Relaxed structures: SnO on MoSe2

In the stack, the two sheets are strained by up to about 3% to share a cell.

The stack (Mo15O20Se30Sn20), relaxed in r2SCAN+rVV10:
85
Lattice="11.906 0 0 -0.2297 11.9038 0 0 0 23.4826" pbc="T T F"
Se 6.875 0.263 6.999
Se 3.686 1.056 7
Se 0.495 1.851 7.001
Se 9.211 2.644 7
Se 6.02 3.437 6.999
Se 2.83 4.229 6.997
Se 11.546 5.024 6.995
Se 8.355 5.818 6.995
Se 5.166 6.611 6.995
Se 1.977 7.406 6.996
Se 10.691 8.2 6.997
Se 7.501 8.994 6.998
Se 4.31 9.786 6.998
Se 1.12 10.579 6.999
Se 9.835 11.373 6.999
Mo 11.902 0.003 8.661
Mo 8.712 0.796 8.662
Mo 5.523 1.591 8.663
Mo 2.333 2.384 8.663
Mo 11.048 3.178 8.662
Mo 7.857 3.972 8.66
Mo 4.667 4.765 8.657
Mo 1.477 5.56 8.654
Mo 10.193 6.354 8.652
Mo 7.004 7.146 8.654
Mo 3.813 7.938 8.657
Mo 0.622 8.731 8.659
Mo 9.337 9.525 8.66
Mo 6.145 10.319 8.66
Mo 2.956 11.113 8.661
Se 6.877 0.26 10.324
Se 3.687 1.056 10.327
Se 0.497 1.852 10.329
Se 9.211 2.646 10.328
Se 6.019 3.442 10.325
Se 2.828 4.236 10.319
Se 11.546 5.03 10.312
Se 8.359 5.821 10.31
Se 5.171 6.611 10.314
Se 1.979 7.403 10.32
Se 10.691 8.197 10.324
Se 7.498 8.991 10.324
Se 4.307 9.783 10.322
Se 1.117 10.575 10.32
Se 9.835 11.368 10.321
Sn 10.419 0.767 14.12
Sn 6.825 1.955 14.119
Sn 3.229 3.143 14.121
Sn 11.54 4.332 14.125
Sn 7.941 5.524 14.127
Sn 4.346 6.718 14.125
Sn 0.755 7.909 14.12
Sn 9.068 9.101 14.119
Sn 5.476 10.29 14.12
Sn 1.88 11.482 14.119
O 0.31 0.169 15.29
O 6.263 0.17 15.309
O 2.668 1.36 15.31
O 8.621 1.36 15.29
O 10.98 2.55 15.312
O 5.028 2.55 15.291
O 1.433 3.741 15.291
O 7.384 3.741 15.311
O 3.789 4.93 15.309
O 9.742 4.931 15.291
O 0.194 6.121 15.308
O 6.146 6.122 15.292
O 2.551 7.312 15.291
O 8.507 7.312 15.307
O 4.912 8.503 15.308
O 10.864 8.502 15.291
O 1.317 9.695 15.308
O 7.271 9.693 15.291
O 3.676 10.882 15.29
O 9.628 10.884 15.308
Sn 4.465 0.763 16.481
Sn 0.873 1.955 16.481
Sn 9.181 3.147 16.481
Sn 5.586 4.336 16.481
Sn 1.993 5.526 16.481
Sn 10.303 6.716 16.48
Sn 6.711 7.908 16.48
Sn 3.114 9.1 16.48
Sn 11.425 10.289 16.48
Sn 7.831 11.478 16.48
